Relaxed crystal structures

ZnGa2P4 (C2221), relaxed in r2SCAN:
{"group": "C222_1", "cell": {"a": 20.054, "b": 5.459, "c": 5.239}, "sites": [["Ga", "4a", 0.2573, 0, 0], ["Ga", "4a", 0.8897, 0, 0], ["Zn", "4a", 0.6203, 0, 0], ["P", "8c", 0.3188, 0.271, 0.2597], ["P", "8c", 0.4509, 0.8583, 0.1625]]}

ZnGa2P4 (Pna21), relaxed in r2SCAN:
{"group": "Pna2_1", "cell": {"a": 20.18, "b": 5.284, "c": 5.278}, "sites": [["Zn", "4a", 0.2035, 0.6016, 0.1595], ["Ga", "4a", 0.0679, 0.0208, 0.2726], ["Ga", "4a", 0.0697, 0.4874, 0.7394], ["P", "4a", 0.007, 0.7446, 0.0107], ["P", "4a", 0.1391, 0.7592, 0.5101], ["P", "4a", 0.1392, 0.2488, 1.0038], ["P", "4a", 0.196, 0.9389, 0.8217]]}

ZnGa2P4 (P21), relaxed in r2SCAN:
{"group": "P2_1", "cell": {"a": 5.302, "b": 5.277, "c": 20.148, "beta": 89.9}, "sites": [["Zn", "2a", 0.5983, 0.655, 0.3421], ["Zn", "2a", 0.0973, 0.139, 0.4353], ["Ga", "2a", -0.0075, 0.2613, 0.0703], ["Ga", "2a", 0.5063, 0.7477, 0.0683], ["Ga", "2a", 0.0139, 0.7635, 0.2076], ["Ga", "2a", 0.4891, 0.2393, 0.2077], ["P", "2a", 0.7523, 0.0044, 0], ["P", "2a", 0.7456, 0.5073, 0.1425], ["P", "2a", 0.2519, 0.0021, 0.1345], ["P", "2a", 0.7548, 0.0068, 0.2779], ["P", "2a", 0.2458, 0.4977, 0.2781], ["P", "2a", 0.9372, 0.3149, 0.3355], ["P", "2a", 0.4254, 0.8099, 0.4421], ["P", "2a", 0.7343, -0.0157, 0.4985]]}

ZnAl2As4 (Pna21), relaxed in r2SCAN:
{"group": "Pna2_1", "cell": {"a": 20.998, "b": 5.559, "c": 5.557}, "sites": [["Zn", "4a", 0.2027, 0.6047, 0.1595], ["Al", "4a", 0.0679, 0.0191, 0.2771], ["Al", "4a", 0.0689, 0.4865, 0.7449], ["As", "4a", 0.0073, 0.7467, 0.0141], ["As", "4a", 0.1375, 0.7493, 0.5054], ["As", "4a", 0.1376, 0.2574, 0.0162], ["As", "4a", 0.1996, 0.9326, 0.8313]]}

ZnAl2As4 (C2/c), relaxed in r2SCAN:
{"group": "C2/c", "cell": {"a": 11.193, "b": 11.198, "c": 20.855, "beta": 90.06}, "sites": [["Zn", "8f", 0.9269, 0.8229, 0.45], ["Zn", "8f", 0.3224, 0.9277, 0.4551], ["Al", "8f", 0.1272, 0.877, 0.314], ["Al", "8f", 0.3718, 0.1212, 0.3127], ["Al", "8f", 0.8783, 0.1283, 0.3233], ["Al", "8f", 0.1229, 0.3727, 0.3244], ["As", "4e", 0, 0.75, 0.25], ["As", "4e", 0, 0.2531, 0.25], ["As", "8f", 0.2483, -0.0022, 0.2416], ["As", "8f", 0.0059, 0.9952, 0.3876], ["As", "8f", 0.249, 0.7594, 0.3878], ["As", "8f", 0.2555, 0.2429, 0.3873], ["As", "8f", 0.4901, 0.0015, 0.3876], ["As", "8f", 0.0886, 0.6615, 0.4485], ["As", "8f", 0.1614, 0.0886, 0.4529]]}

ZnAl2As4 (P21), relaxed in r2SCAN:
{"group": "P2_1", "cell": {"a": 5.56, "b": 5.551, "c": 21.037, "beta": 89.82}, "sites": [["Zn", "2a", 0.6006, 0.655, 0.3399], ["Zn", "2a", 0.1013, 0.1454, 0.4347], ["Al", "2a", 0.9925, 0.2656, 0.0694], ["Al", "2a", 0.5056, 0.7525, 0.0683], ["Al", "2a", 0.0113, 0.7687, 0.2061], ["Al", "2a", 0.4877, 0.2455, 0.2062], ["As", "2a", 0.7516, 0.009, 0], ["As", "2a", 0.7461, 0.5109, 0.1416], ["As", "2a", 0.2502, 0.0076, 0.1335], ["As", "2a", 0.7439, 1.0021, 0.2752], ["As", "2a", 0.2535, 0.512, 0.2752], ["As", "2a", 0.9296, 0.3253, 0.3377], ["As", "2a", 0.4203, 0.8206, 0.4371], ["As", "2a", 0.7496, 0.9857, 0.4986]]}

ZnAl2P4 (Pna21), relaxed in r2SCAN:
{"group": "Pna2_1", "cell": {"a": 20.151, "b": 5.312, "c": 5.308}, "sites": [["Zn", "4a", 0.2035, 0.6039, 0.1595], ["Al", "4a", 0.0684, 0.0201, 0.274], ["Al", "4a", 0.0703, 0.4891, 0.7432], ["P", "4a", 0.0069, 0.7443, 0.0138], ["P", "4a", 0.1396, 0.7598, 0.5124], ["P", "4a", 0.1397, 0.2487, 0.0059], ["P", "4a", 0.1964, 0.9388, 0.8242]]}

ZnGa2P4 (P21/c), relaxed in r2SCAN:
{"group": "P2_1/c", "cell": {"a": 19.566, "b": 7.514, "c": 7.653, "beta": 95.61}, "sites": [["Zn", "4e", 0.0311, 0.7503, 0.8828], ["Zn", "4e", 0.4526, 0.8979, 0.2382], ["Ga", "4e", 0.1722, 0.0101, 0.1682], ["Ga", "4e", 0.1743, 0.4872, 0.1684], ["Ga", "4e", 0.3076, 0.7501, 0.9519], ["Ga", "4e", 0.3221, 0.25, 0.9555], ["P", "4e", 0.0377, 0.2496, 0.8844], ["P", "4e", 0.1029, 0.0099, 0.8996], ["P", "4e", 0.1026, 0.4899, 0.9018], ["P", "4e", 0.2381, 0.7512, 0.1845], ["P", "4e", 0.2513, 0.2451, 0.1878], ["P", "4e", 0.3868, 0.9852, 0.9656], ["P", "4e", 0.3868, 0.5148, 0.9778], ["P", "4e", 0.4456, 0.5691, 0.2364]]}

ZnAl2P4 (P21/c), relaxed in r2SCAN:
{"group": "P2_1/c", "cell": {"a": 19.543, "b": 7.557, "c": 7.696, "beta": 95.65}, "sites": [["Zn", "4e", 0.0312, 0.7504, 0.8828], ["Zn", "4e", 0.4525, 0.8968, 0.2382], ["Al", "4e", 0.1722, 0.0099, 0.1682], ["Al", "4e", 0.1743, 0.4867, 0.1684], ["Al", "4e", 0.3084, 0.7501, 0.9521], ["Al", "4e", 0.3226, 0.25, 0.9557], ["P", "4e", 0.0371, 0.2495, 0.8843], ["P", "4e", 0.1028, 0.0105, 0.8995], ["P", "4e", 0.1025, 0.4894, 0.9019], ["P", "4e", 0.2383, 0.7509, 0.1846], ["P", "4e", 0.2518, 0.2445, 0.188], ["P", "4e", 0.3875, 0.9859, 0.9651], ["P", "4e", 0.3874, 0.5142, 0.9786], ["P", "4e", 0.4462, 0.5704, 0.2365]]}

ZnGa2P4 (C2/c), relaxed in r2SCAN:
{"group": "C2/c", "cell": {"a": 10.819, "b": 10.818, "c": 19.102, "beta": 98.14}, "sites": [["Zn", "8f", 0.1792, 0.937, 0.4693], ["Zn", "8f", 0.9306, 0.6881, 0.4702], ["Ga", "8f", 0.8895, 0.9404, 0.3208], ["Ga", "8f", 0.1456, 0.6843, 0.321], ["Ga", "8f", 0.1408, 0.1906, 0.324], ["Ga", "8f", 0.3966, 0.9348, 0.3242], ["P", "4e", 0, 0.8123, 0.25], ["P", "4e", 0, 0.3128, 0.25], ["P", "8f", 0.7485, 0.0625, 0.245], ["P", "8f", 0.0319, 0.0651, 0.3948], ["P", "8f", 0.2888, 0.8082, 0.395], ["P", "8f", 0.7838, 0.8168, 0.3955], ["P", "8f", 0.0408, 0.5599, 0.3956], ["P", "8f", 0.9267, 0.1868, 0.4591], ["P", "8f", 0.6781, 0.938, 0.4599]]}

ZnGa2P4 (C2), relaxed in r2SCAN:
{"group": "C2", "cell": {"a": 10.806, "b": 10.806, "c": 19.128, "beta": 98.12}, "sites": [["Zn", "4c", 0.1461, 0.125, 0.0751], ["Zn", "4c", 0.8912, 0.3798, 0.0748], ["Zn", "4c", 0.2832, 0.5027, 0.1331], ["Zn", "4c", 0.0346, 0.7524, 0.1376], ["Ga", "4c", 0.0728, 0.0061, 0.2822], ["Ga", "4c", 0.3169, 0.2503, 0.282], ["Ga", "4c", 0.8244, 0.2548, 0.2829], ["Ga", "4c", 0.0684, 0.4988, 0.2827], ["Ga", "4c", 0.1082, 0.252, 0.4295], ["Ga", "4c", 0.3571, 0.5017, 0.4263], ["Ga", "4c", 0.8567, 0.5033, 0.4287], ["Ga", "4c", 0.1055, 0.753, 0.4254], ["P", "2a", 0, 0.9957, 0], ["P", "2a", 0, 0.5093, 0], ["P", "4c", 0.2568, 0.2525, 0.0002], ["P", "4c", 0.3939, 0.3748, 0.0644], ["P", "4c", 0.1384, 0.6303, 0.0641], ["P", "4c", 0.0357, 0.2525, 0.1436], ["P", "4c", 0.7869, 0.5023, 0.1474], ["P", "4c", 0.9303, 0.1311, 0.2085], ["P", "4c", 0.1735, 0.3743, 0.2083], ["P", "4c", 0.6814, 0.3807, 0.2112], ["P", "4c", 0.9246, 0.6239, 0.2111], ["P", "4c", 0.2138, 0.1282, 0.3569], ["P", "4c", 0.4623, 0.378, 0.3519], ["P", "4c", 0.9652, 0.3771, 0.3579], ["P", "4c", 0.2137, 0.6268, 0.3529], ["P", "2b", 0, 0.1255, 0.5], ["P", "2b", 0, 0.6295, 0.5], ["P", "4c", 0.2522, 0.3775, 0.5006]]}
